Relaxed structures from a DFT study of interstitial H near the interface of amorphous HfO2 on amorphous InGaZn4O7

They can include metastable forms and reference structures, such as a clean host or a free molecule. Learned potentials proposed many of the starting structures, and made any amorphous part.

A periodic cell (Ga11HHf40In11O157Zn44, charge +1), relaxed in HSE06:
264
Lattice="11 0 0 0 11 0 0 0 26.5684" pbc="T T T"
O 4.408 8.623 0.088
O 10.954 7.12 0.544
O 2.962 6.483 0.625
In 1.479 2.526 0.85
O 6.789 8.979 0.889
O 9.723 9.502 0.884
Zn 0.16 10.801 1.044
Zn 7.337 7.106 1.093
O 6.168 5.548 1.309
Zn 5.894 1.804 1.424
Zn 2.862 8.388 1.36
O 1.309 4.489 1.462
O 1.872 9.983 1.455
O 5.164 10.987 1.498
In 7.992 10.521 1.551
Zn 4.406 6.009 1.935
O 10.865 1.593 2.016
Zn 3.324 0.074 2.16
Zn 10.168 7.914 2.181
O 7.809 1.437 2.276
O 2.62 1.871 2.479
Zn 5.551 9.181 2.459
O 5.376 3.239 2.592
O 8.88 4.117 2.684
Zn 6.902 4.367 2.698
Ga 9.296 2.359 2.755
O 8.424 7.232 2.779
O 4.252 7.833 2.801
Zn 1.47 5.18 3.218
O 3.45 5.459 3.619
O 7.053 9.958 3.567
Zn 0.977 1.843 3.721
In 3.721 3.221 3.741
O 0.099 6.492 3.669
O 10.257 9.154 3.934
O 3.98 10.56 4.009
In 9.028 5.686 4.122
Zn 5.774 0.212 4.403
O 1.717 3.533 4.435
Zn 8.191 8.627 4.382
O 9.94 1.864 4.494
Ga 3.692 7.134 4.484
O 7.071 4.863 4.625
O 2.197 8.328 4.612
Zn 10.105 10.928 4.715
Ga 0.403 7.929 4.784
O 4.992 2.068 5.046
O 1.267 0.297 5.099
Ga 2.727 10.029 5.176
Zn 6.336 3.36 5.498
O 8.249 7.176 5.668
O 5.04 7.404 5.684
Zn 0.99 4.634 5.931
O 9.996 4.926 5.862
Zn 9.526 3.029 6.093
Zn 6.496 6.136 6.069
O 8.895 10.452 6.147
O 2.249 6.002 6.42
O 6.001 10.857 6.401
O 0.038 7.911 6.576
Ga 1.167 1.314 6.664
Zn 4.638 1.296 6.775
O 7.736 2.415 6.773
Zn 5.337 8.992 6.762
O 0.408 2.939 6.935
O 5.343 4.512 6.905
O 3.315 9.551 6.885
Ga 7.664 0.51 6.977
In 9.437 6.531 7.312
Zn 10.155 9.538 7.345
O 2.829 1.141 7.439
Zn 3.668 5.249 7.49
Zn 1.88 7.532 7.631
O 0.158 0.214 7.744
O 7.624 5.498 8.006
In 6.561 3.638 8.43
O 6.32 8.342 8.377
O 5.213 2.013 8.524
Ga 2.641 10.421 8.473
Zn 0.622 3.86 8.717
O 10.678 5.563 8.733
O 9.373 8.366 8.743
O 7.668 0.241 8.796
O 2.582 4.102 8.943
O 3.478 6.851 8.887
O 1.479 9.014 8.876
Zn 3.296 2.315 9.214
Zn 4.603 8.313 9.45
Ga 0.226 0.883 9.461
Zn 5.724 0.497 9.579
In 6.729 6.415 9.617
O 4.177 10.229 9.602
O 10.687 2.557 9.82
In 7.696 9.308 9.787
O 2.028 0.729 9.852
O 5.332 4.858 10.042
In 10.898 8.898 10.265
O 7.336 3.1 10.432
O 10.114 10.828 10.416
Zn 8.177 1.325 10.505
In 3.291 5.471 10.454
Ga 10.267 5.879 10.466
O 8.424 6.085 10.885
O 6.028 7.88 10.879
O 4.011 2.088 11.101
O 0.475 7.112 11.1
O 6.804 10.954 11.152
Zn 5.548 3.345 11.386
H 5.383 9.622 11.408
O 8.884 8.836 11.479
In 3.255 0.03 11.559
Zn 8.41 4.241 11.645
O 10.409 4.515 11.715
Zn 10.75 2.582 11.773
O 1.625 9.79 11.99
O 2.236 4.631 12.09
O 3.673 6.824 12.126
Zn 2.031 7.924 12.165
O 4.794 9.588 12.176
Zn 9.355 10.577 12.248
O 9.07 1.577 12.323
Zn 2.662 2.75 12.325
Zn 8.304 7.339 12.539
Ga 5.131 7.801 12.662
O 1.052 1.768 12.941
Zn 0.488 5.471 13.091
Zn 6.216 10.944 13.077
O 5.141 4.036 13.184
O 4.136 0.663 13.479
O 6.57 6.998 13.473
O 8.213 4.127 13.579
Zn 3.47 5.114 13.602
Zn 1.002 10.808 13.709
O 1.369 7.138 13.797
O 6.612 1.73 13.882
Ga 8.345 2.311 13.921
O 9.568 6.639 13.884
O 10.167 9.956 13.881
Zn 6.504 5.048 14.048
O 2.982 3.037 14.308
O 7.11 9.66 14.291
Zn 10.717 8.12 14.369
O 10.933 4.239 14.637
O 4.495 8.281 14.584
Hf 4.852 2.28 14.721
O 2.172 9.73 14.93
Zn 4.061 10.295 14.928
Hf 1.14 2.661 14.976
O 9.363 1.535 15.228
Hf 9.289 5.246 15.367
O 3.095 5.743 15.415
Hf 2.55 7.704 15.427
Hf 8.723 10.345 15.386
Hf 6.522 7.87 15.534
O 0.976 0.84 15.587
O 7.292 5.909 15.656
O 5.115 3.824 16.036
O 4.743 0.796 16.134
O 8.452 8.363 16.1
O 8.196 3.751 16.238
O 0.648 7.929 16.181
O 7.53 0.497 16.545
O 10.241 9.982 16.619
O 1.864 3.307 16.757
O 5.815 9.166 16.948
Hf 1.292 10.284 16.889
O 5.373 6.635 16.977
Hf 3.386 4.656 17.142
O 9.82 6.036 17.136
O 2.919 8.803 17.171
Hf 8.734 2.073 17.27
Hf 6.62 4.735 17.401
Hf 10.098 8.039 17.494
Hf 5.867 0.12 17.711
O 1.954 0.713 18.068
O 10.261 3.52 18.065
Hf 4.479 7.96 18.188
O 10.186 1.033 18.29
O 2.974 6.269 18.288
O 7.259 2.919 18.362
Hf 0.924 2.32 18.503
O 4.894 4.301 18.496
O 0.326 9.402 18.659
O 7.692 5.849 18.751
O 8.732 8.699 18.905
O 7.541 0.369 18.997
O 4.78 9.896 18.988
O 5.103 1.51 19.219
O 2.338 3.835 19.153
Hf 9.57 5.117 19.196
O 0.287 6.867 19.308
Hf 9.377 10.625 19.586
O 5.639 7.437 19.825
Hf 4.193 3.246 20.087
Hf 1.845 5.696 20.073
Hf 7.668 7.696 20.291
Hf 7.228 2.023 20.363
O 8.675 3.661 20.399
Hf 1.082 8.791 20.389
O 0.666 2.014 20.502
O 2.761 7.58 20.605
O 2.411 10.325 20.572
Hf 4.368 10.991 20.57
O 10.974 4.684 20.714
O 9.015 1.151 20.851
O 9.004 6.42 20.922
O 5.894 3.45 21.101
O 10.894 10.362 21.059
O 3.345 1.686 21.183
O 3.544 4.981 21.178
O 8.37 9.532 21.277
O 6.178 0.525 21.421
Hf 10.061 2.758 21.559
Hf 4.699 7.411 21.668
Hf 1.595 0.731 21.849
O 4.723 9.463 21.898
O 6.723 8 22.145
O 10.965 8.003 22.06
O 1.402 5.958 22.302
Hf 10.221 5.912 22.468
O 7.81 2.538 22.647
O 5.735 5.908 22.628
Hf 6.613 10.048 22.712
O 10.853 1.176 22.936
Hf 9.899 9.877 22.853
O 1.719 3.256 22.955
Hf 6.533 4.095 22.972
O 1.632 9.737 23.011
Hf 2.936 4.682 23.129
O 10.295 3.965 23.185
O 3.563 7.303 23.349
O 8.27 5.506 23.421
Hf 1.536 7.72 23.467
O 8.295 10.901 23.549
O 4.613 3.504 23.627
O 2.37 1.004 23.786
O 8.844 8.286 23.781
Hf 7.12 7.095 24.091
O 5.733 0.606 24.222
Hf 0.538 2.476 24.497
O 10.954 6.734 24.467
O 6.073 8.906 24.482
Hf 7.752 1.521 24.635
O 10.788 9.682 24.743
O 2.449 5.697 24.836
Hf 4.063 1.901 24.851
Zn 9.14 4.152 24.885
O 7.187 3.592 24.953
Hf 1.85 10.444 25.006
O 9.541 2.115 25.084
O 5.608 6.126 25.237
O 2.15 8.422 25.281
Hf 3.917 7.164 25.443
O 2.399 2.922 25.592
Hf 9.855 8.11 25.644
O 3.674 0.041 25.748
O 10.987 4.119 25.729
O 8.197 7.008 25.9
O 0.821 0.899 26.044
Hf 5.57 10.199 26.041
O 7.295 0.392 26.292
Zn 5.917 4.411 26.251
O 5.122 2.613 26.366
Hf 1.095 5.648 26.394

A periodic cell (Ga11HHf40In11O157Zn44, net moment 1 μB), relaxed in HSE06:
264
Lattice="11 0 0 0 11 0 0 0 26.5684" pbc="T T T"
O 4.387 8.608 0.103
O 10.937 7.107 0.534
O 2.947 6.465 0.632
In 1.465 2.513 0.85
O 6.76 8.962 0.906
O 9.706 9.489 0.867
Zn 7.335 7.099 1.105
Zn 0.139 10.792 1.051
O 6.16 5.547 1.298
Zn 5.894 1.789 1.423
Zn 2.862 8.367 1.42
O 1.876 9.979 1.378
O 1.279 4.474 1.456
O 5.158 10.975 1.494
In 7.975 10.496 1.569
O 10.857 1.578 2.008
Zn 4.413 6.016 1.965
Zn 3.313 0.067 2.142
Zn 10.162 7.906 2.18
O 7.808 1.426 2.264
O 2.616 1.863 2.466
Zn 5.526 9.146 2.503
O 5.373 3.243 2.55
O 8.885 4.113 2.667
Zn 6.904 4.363 2.688
Ga 9.29 2.353 2.756
O 8.42 7.233 2.773
O 4.213 7.809 2.85
Zn 1.461 5.171 3.207
O 3.444 5.422 3.6
O 0.101 6.504 3.646
O 7.04 9.95 3.562
Zn 0.974 1.845 3.719
In 3.729 3.215 3.727
O 10.255 9.162 3.903
O 3.975 10.57 3.989
In 9.036 5.69 4.113
Zn 5.774 0.225 4.388
O 1.717 3.531 4.421
Zn 8.206 8.662 4.42
O 9.949 1.868 4.488
O 7.083 4.873 4.602
Ga 3.611 7.049 4.586
O 2.173 8.345 4.574
Zn 10.131 10.931 4.719
Ga 0.387 7.943 4.773
O 5.016 2.078 5.012
O 1.265 0.296 5.087
Ga 2.728 10.024 5.157
Zn 6.367 3.365 5.494
O 8.275 7.181 5.663
O 5.051 7.402 5.668
O 10.046 4.949 5.848
Zn 1.048 4.67 5.911
Zn 9.562 3.053 6.089
Zn 6.514 6.148 6.055
O 8.89 10.396 6.104
O 2.379 6.081 6.265
O 6.003 10.857 6.381
Ga 1.172 1.326 6.649
O 0.064 7.923 6.579
Zn 4.656 1.322 6.743
O 7.768 2.414 6.728
Zn 5.362 8.984 6.742
Ga 7.686 0.505 6.932
O 0.453 2.972 6.923
O 5.371 4.535 6.885
O 3.295 9.499 6.867
In 9.468 6.539 7.311
O 2.843 1.121 7.399
Zn 10.145 9.543 7.37
Zn 3.703 5.287 7.488
Zn 1.984 7.635 7.541
O 0.116 0.257 7.722
O 7.666 5.513 7.991
In 6.599 3.657 8.407
O 6.346 8.351 8.36
Ga 2.665 10.449 8.448
O 5.226 2.045 8.474
O 7.727 0.253 8.744
Zn 0.637 3.868 8.715
O 10.714 5.581 8.735
O 9.401 8.394 8.814
O 1.499 9.057 8.846
O 2.601 4.141 8.899
O 3.482 6.883 8.864
Zn 3.317 2.353 9.197
Ga 0.237 0.902 9.446
Zn 4.627 8.348 9.437
Zn 5.74 0.521 9.509
In 6.741 6.458 9.579
O 4.189 10.246 9.584
O 2.04 0.757 9.829
O 10.675 2.569 9.818
In 7.691 9.351 9.834
O 5.35 4.908 10.038
In 10.98 8.933 10.268
Zn 8.227 1.372 10.43
O 7.355 3.135 10.415
O 10.14 10.832 10.419
In 3.309 5.497 10.451
Ga 10.288 5.912 10.457
O 6.042 7.966 10.849
O 8.434 6.106 10.875
O 6.828 0.056 11.048
O 4.051 2.111 11.044
O 0.457 7.15 11.153
Zn 5.553 3.373 11.356
In 3.323 10.979 11.497
Zn 8.436 4.239 11.623
O 8.762 8.923 11.633
O 10.424 4.548 11.715
Zn 10.783 2.619 11.769
O 1.619 9.795 11.95
O 2.276 4.62 12.088
O 3.727 6.874 12.141
Zn 2.075 7.944 12.191
O 9.081 1.621 12.311
Zn 9.461 10.656 12.256
Zn 2.747 2.697 12.388
Zn 8.357 7.256 12.52
Ga 5.192 7.943 12.537
O 4.684 9.706 12.6
Zn 6.12 0.088 12.822
O 1.043 1.812 12.971
Zn 0.555 5.449 13.078
O 5.138 4.055 13.184
H 7.672 9.338 13.222
O 3.863 0.93 13.43
O 6.572 7.118 13.493
O 8.205 4.133 13.574
Zn 3.481 5.159 13.608
Zn 1.076 10.837 13.69
O 6.554 1.73 13.836
O 1.405 7.121 13.809
Ga 8.302 2.302 13.894
O 9.567 6.636 13.917
O 10.24 9.969 13.891
Zn 6.505 5.11 13.956
O 7.31 9.859 13.959
Zn 10.753 8.113 14.332
O 2.95 3.179 14.393
O 10.928 4.252 14.648
Zn 4.07 10.262 14.616
Hf 4.805 2.283 14.715
O 4.527 8.219 14.82
O 2.2 9.715 14.917
Hf 1.129 2.67 14.978
O 9.346 1.544 15.215
Hf 9.275 5.219 15.358
Hf 8.814 10.389 15.391
O 3.108 5.755 15.46
Hf 2.567 7.708 15.46
O 1.001 0.837 15.596
O 7.245 5.85 15.646
Hf 6.422 7.743 15.644
O 4.765 0.71 16.04
O 8.401 8.419 16.025
O 5.077 3.786 16.083
O 8.18 3.724 16.248
O 0.632 7.954 16.18
O 7.51 0.463 16.497
O 10.257 10.01 16.631
O 1.811 3.302 16.8
Hf 1.323 10.282 16.891
O 5.873 9.115 17.036
Hf 3.36 4.619 17.142
O 9.784 6.05 17.124
O 5.388 6.59 17.059
O 2.877 8.786 17.235
Hf 8.7 2.051 17.28
Hf 6.592 4.686 17.414
Hf 10.065 8.047 17.457
Hf 5.84 0.085 17.674
O 1.946 0.707 18.091
O 10.226 3.513 18.069
Hf 4.439 7.943 18.239
O 10.166 1.03 18.291
O 2.969 6.238 18.304
O 7.227 2.893 18.367
Hf 0.896 2.309 18.512
O 4.867 4.277 18.519
O 0.286 9.397 18.659
O 7.672 5.814 18.751
O 8.708 8.681 18.883
O 7.537 0.365 18.953
O 4.726 9.891 18.977
O 5.08 1.488 19.213
O 2.313 3.811 19.186
Hf 9.547 5.107 19.199
O 0.291 6.859 19.32
Hf 9.366 10.603 19.58
O 5.633 7.437 19.844
Hf 4.172 3.227 20.099
Hf 1.838 5.678 20.08
Hf 7.658 7.698 20.299
Hf 7.206 1.998 20.356
O 8.652 3.643 20.394
Hf 1.063 8.766 20.374
O 0.641 1.997 20.514
O 2.77 7.574 20.583
O 2.39 10.303 20.573
Hf 4.345 10.976 20.567
O 10.95 4.672 20.718
O 8.992 1.129 20.841
O 8.988 6.414 20.922
O 5.88 3.422 21.108
O 10.881 10.344 21.058
O 3.326 1.661 21.196
O 3.542 4.974 21.186
O 8.364 9.513 21.26
O 6.168 0.5 21.406
Hf 10.031 2.739 21.564
Hf 4.688 7.4 21.682
Hf 1.574 0.704 21.854
O 4.7 9.455 21.906
O 10.955 7.992 22.055
O 6.708 8 22.156
O 1.396 5.951 22.295
Hf 10.211 5.897 22.467
O 7.809 2.525 22.644
O 5.736 5.895 22.623
Hf 6.582 10.047 22.733
O 10.832 1.161 22.934
Hf 9.885 9.863 22.853
O 1.716 3.253 22.964
Hf 6.529 4.08 22.972
O 1.625 9.726 23.022
Hf 2.934 4.679 23.136
O 10.284 3.95 23.182
O 8.262 5.496 23.42
O 3.549 7.279 23.353
Hf 1.522 7.711 23.469
O 8.281 10.892 23.54
O 4.607 3.493 23.624
O 2.338 0.991 23.795
O 8.828 8.278 23.779
Hf 7.105 7.082 24.095
O 5.728 0.584 24.203
Hf 0.535 2.457 24.495
O 10.937 6.722 24.456
O 6.054 8.889 24.492
Hf 7.74 1.504 24.645
O 10.775 9.667 24.738
Hf 4.051 1.887 24.845
O 2.433 5.681 24.842
Zn 9.136 4.135 24.885
O 7.182 3.58 24.95
Hf 1.84 10.427 25.031
O 9.53 2.099 25.081
O 5.588 6.109 25.229
O 2.135 8.4 25.281
Hf 3.897 7.149 25.462
O 2.399 2.904 25.596
Hf 9.838 8.101 25.645
O 3.673 0.028 25.737
O 10.983 4.103 25.719
O 8.179 7.002 25.898
O 0.802 0.891 26.039
Hf 5.558 10.176 26.062
O 7.293 0.362 26.287
O 5.132 2.584 26.344
Zn 5.906 4.397 26.257
Hf 1.083 5.637 26.399

A periodic cell (Ga11HHf40In11O157Zn44, charge -1), relaxed in HSE06:
264
Lattice="11 0 0 0 11 0 0 0 26.5684" pbc="T T T"
O 4.387 8.585 0.131
O 10.938 7.091 0.544
O 2.932 6.461 0.659
In 1.453 2.491 0.837
O 6.767 8.935 0.906
O 9.704 9.474 0.869
Zn 0.147 10.764 1.042
Zn 7.336 7.068 1.093
O 6.153 5.52 1.31
Zn 5.894 1.756 1.415
Zn 2.852 8.348 1.441
O 1.27 4.451 1.451
O 1.856 9.946 1.466
O 5.148 10.944 1.505
In 7.974 10.477 1.564
O 10.853 1.56 2.013
Zn 4.415 6.021 1.974
Zn 3.308 0.047 2.158
Zn 10.152 7.897 2.171
O 7.815 1.404 2.268
O 2.607 1.848 2.462
Zn 5.523 9.116 2.483
O 5.391 3.195 2.576
O 8.876 4.101 2.682
Zn 6.896 4.347 2.701
Ga 9.29 2.341 2.753
O 8.416 7.22 2.771
O 4.21 7.794 2.884
Zn 1.469 5.166 3.186
O 3.449 5.398 3.596
O 7.022 9.937 3.561
Zn 0.971 1.831 3.718
In 3.724 3.193 3.716
O 0.103 6.491 3.653
O 10.239 9.157 3.904
O 3.938 10.593 4.025
In 9.021 5.689 4.117
Zn 5.748 0.183 4.41
O 1.712 3.52 4.403
Zn 8.195 8.669 4.424
O 9.942 1.87 4.489
O 7.07 4.872 4.618
Ga 3.582 7.018 4.622
O 2.164 8.352 4.574
Zn 10.113 10.932 4.71
Ga 0.383 7.941 4.764
O 4.997 2.066 5.027
O 1.224 0.286 5.111
Ga 2.7 10.025 5.184
Zn 6.346 3.355 5.488
O 8.269 7.187 5.652
O 5.025 7.377 5.704
O 10.023 4.955 5.849
Zn 1.028 4.679 5.87
Zn 9.543 3.055 6.09
Zn 6.507 6.145 6.089
O 8.858 10.409 6.084
O 2.365 6.088 6.194
O 5.971 10.83 6.395
O 0.067 7.943 6.569
Ga 1.133 1.327 6.672
O 7.745 2.41 6.711
Zn 4.632 1.303 6.754
Zn 5.285 8.946 6.832
Ga 7.652 0.501 6.936
O 0.451 2.997 6.89
O 5.326 4.507 6.872
O 3.25 9.483 6.895
In 9.437 6.575 7.313
Zn 10.153 9.582 7.344
O 2.812 1.097 7.378
Zn 3.69 5.343 7.462
Zn 1.97 7.696 7.544
O 0.015 0.333 7.746
O 7.595 5.559 7.957
In 6.525 3.687 8.416
O 6.248 8.326 8.419
O 5.182 2.033 8.477
Ga 2.661 10.467 8.499
O 7.688 0.266 8.743
Zn 0.641 3.933 8.669
O 10.673 5.617 8.714
O 9.333 8.426 8.717
O 3.435 6.911 8.756
O 1.399 9.146 8.832
O 2.596 4.18 8.891
Zn 3.29 2.384 9.214
Ga 0.235 0.941 9.485
Zn 5.736 0.567 9.586
In 6.756 6.478 9.627
O 4.187 10.251 9.62
Zn 4.553 8.303 9.675
O 2.047 0.807 9.817
O 10.751 2.643 9.78
In 7.64 9.365 9.815
O 5.312 4.978 10.03
In 10.848 8.979 10.244
O 7.273 3.154 10.329
In 3.275 5.581 10.418
Zn 8.226 1.391 10.473
Ga 10.293 5.96 10.459
O 10.106 10.95 10.512
O 8.442 6.034 10.869
O 6.224 8.04 10.92
O 4.052 2.154 11.043
O 0.516 7.207 11.023
O 6.876 0.037 11.078
Zn 5.55 3.423 11.36
O 8.95 8.817 11.443
In 3.386 0.045 11.545
O 3.739 7.357 11.565
Zn 10.879 2.717 11.724
Zn 8.52 4.153 11.656
O 10.55 4.644 11.707
O 1.649 9.938 11.963
O 9.044 2.147 12.12
Zn 2.022 8.068 12.103
O 2.44 4.74 12.152
Zn 9.373 10.521 12.306
Zn 2.773 2.733 12.435
Zn 8.283 7.321 12.492
Ga 5.182 8.029 12.581
O 4.781 9.833 12.635
O 1.039 1.912 12.984
Zn 6.47 10.864 12.985
Zn 0.622 5.486 13.091
O 5.125 4.04 13.197
H 8.348 0.22 13.382
O 6.523 7.011 13.392
O 3.733 1.006 13.461
O 8.203 4.195 13.634
O 1.485 7.154 13.723
Zn 1.097 10.872 13.688
O 6.547 1.735 13.812
Ga 8.313 2.321 13.836
Zn 3.484 5.015 13.822
O 9.549 6.675 13.865
O 10.335 9.895 13.884
Zn 6.498 5.101 13.969
Zn 10.785 8.08 14.298
O 7.006 9.537 14.381
O 2.919 3.194 14.459
O 4.484 8.1 14.623
Zn 4.112 10.289 14.577
Hf 4.809 2.248 14.706
O 10.962 4.346 14.66
O 2.256 9.746 14.933
Hf 1.071 2.693 15.001
O 9.4 1.679 15.186
Hf 8.72 10.346 15.24
Hf 9.263 5.277 15.33
Hf 2.581 7.727 15.424
O 3.028 5.754 15.544
Hf 6.48 7.845 15.505
O 0.985 0.839 15.569
O 7.247 5.916 15.635
O 4.794 0.681 16.015
O 8.472 8.362 16.037
O 5.063 3.784 16.072
O 0.631 7.982 16.135
O 8.192 3.811 16.295
O 7.565 0.476 16.485
O 10.193 10.053 16.584
O 1.801 3.284 16.832
Hf 1.266 10.264 16.834
O 5.341 6.536 17.039
O 5.841 9.074 16.996
O 9.804 6.059 17.145
Hf 8.745 2.072 17.196
Hf 3.358 4.601 17.198
O 2.88 8.717 17.22
Hf 6.581 4.715 17.379
Hf 10.018 8.082 17.381
Hf 5.874 0.038 17.643
O 1.904 0.665 18.069
O 10.257 3.513 18.067
Hf 4.458 7.895 18.202
O 10.138 1.04 18.309
O 7.229 2.813 18.315
O 2.984 6.195 18.401
Hf 0.895 2.278 18.523
O 4.886 4.227 18.536
O 0.254 9.377 18.626
O 7.666 5.793 18.77
O 8.711 8.628 18.894
O 7.495 0.235 18.976
O 4.747 9.854 18.957
O 5.088 1.45 19.211
O 2.328 3.762 19.224
Hf 9.55 5.084 19.182
O 0.349 6.841 19.417
Hf 9.362 10.567 19.543
O 5.622 7.394 19.849
Hf 4.187 3.183 20.109
Hf 1.855 5.638 20.127
Hf 7.198 1.942 20.275
Hf 7.653 7.642 20.286
Hf 1.041 8.708 20.34
O 8.637 3.593 20.364
O 0.624 1.959 20.529
O 2.387 10.258 20.547
Hf 4.348 10.923 20.546
O 10.929 4.632 20.734
O 2.741 7.538 20.689
O 8.967 1.075 20.828
O 8.987 6.37 20.932
O 10.872 10.292 21.041
O 5.903 3.354 21.118
O 3.323 1.61 21.184
O 3.583 4.948 21.216
O 8.357 9.47 21.275
O 6.161 0.467 21.409
Hf 9.989 2.69 21.562
Hf 4.688 7.348 21.682
Hf 1.571 0.654 21.825
O 4.703 9.407 21.9
O 10.954 7.951 22.068
O 6.707 7.952 22.159
O 1.399 5.891 22.331
Hf 10.228 5.848 22.454
O 7.873 2.497 22.679
O 5.76 5.846 22.65
Hf 6.588 10.006 22.708
Hf 9.876 9.821 22.83
O 10.836 1.111 22.936
O 1.752 3.235 22.982
Hf 6.553 4.025 22.964
O 1.634 9.695 23.008
O 10.304 3.895 23.187
Hf 2.972 4.653 23.162
O 8.284 5.449 23.435
O 3.566 7.216 23.373
Hf 1.542 7.682 23.441
O 4.633 3.447 23.633
O 8.278 10.843 23.553
O 2.343 0.962 23.779
O 8.832 8.23 23.78
Hf 7.107 7.039 24.088
O 5.729 0.557 24.218
Hf 0.545 2.429 24.473
O 10.97 6.693 24.476
O 6.053 8.852 24.497
Hf 7.759 1.468 24.642
O 10.777 9.636 24.729
Hf 4.054 1.845 24.842
Zn 9.142 4.094 24.879
O 2.47 5.629 24.885
O 7.179 3.539 24.963
Hf 1.832 10.399 24.996
O 9.542 2.061 25.101
O 5.591 6.089 25.255
O 2.15 8.378 25.263
Hf 3.899 7.127 25.479
O 2.399 2.858 25.594
Hf 9.848 8.066 25.629
O 10.991 4.07 25.724
O 3.665 10.985 25.734
O 8.188 6.967 25.901
O 0.811 0.85 26.043
Hf 5.555 10.145 26.052
O 7.277 0.345 26.302
Zn 5.897 4.366 26.252
O 5.108 2.562 26.361
Hf 1.077 5.619 26.389
